Relaxed crystal structures

HfTiO4 (P21212), relaxed in r2SCAN:
{"group": "P2_12_12", "cell": {"a": 4.707, "b": 5.083, "c": 5.635}, "sites": [["Hf", "2a", 0, 0, 0.0805], ["Ti", "2b", 0, 0.5, 0.4276], ["O", "4c", 0.2192, 0.3393, 0.147], ["O", "4c", 0.2358, 0.8246, 0.3748]]}

HfZrO4 (P21/c), relaxed in r2SCAN:
{"group": "P2_1/c", "cell": {"a": 5.834, "b": 4.853, "c": 5.833, "beta": 112.55}, "sites": [["Hf", "2a", 0, 0, 0], ["Zr", "2d", 0.5, 0, 0.5], ["O", "4e", 0.151, 0.1963, 0.3452], ["O", "4e", 0.3456, 0.6929, 0.6507]]}

HfGe2O6 (C2/c), relaxed in r2SCAN:
{"group": "C2/c", "cell": {"a": 10.187, "b": 9.296, "c": 5.649, "beta": 109.46}, "sites": [["Hf", "4e", 0, 0.107, 0.25], ["Ge", "8f", 0.2012, 0.417, 0.2505], ["O", "8f", 0.1147, 0.0627, 0.6298], ["O", "8f", 0.134, 0.4913, 0.953], ["O", "8f", 0.1456, 0.2405, 0.2303]]}
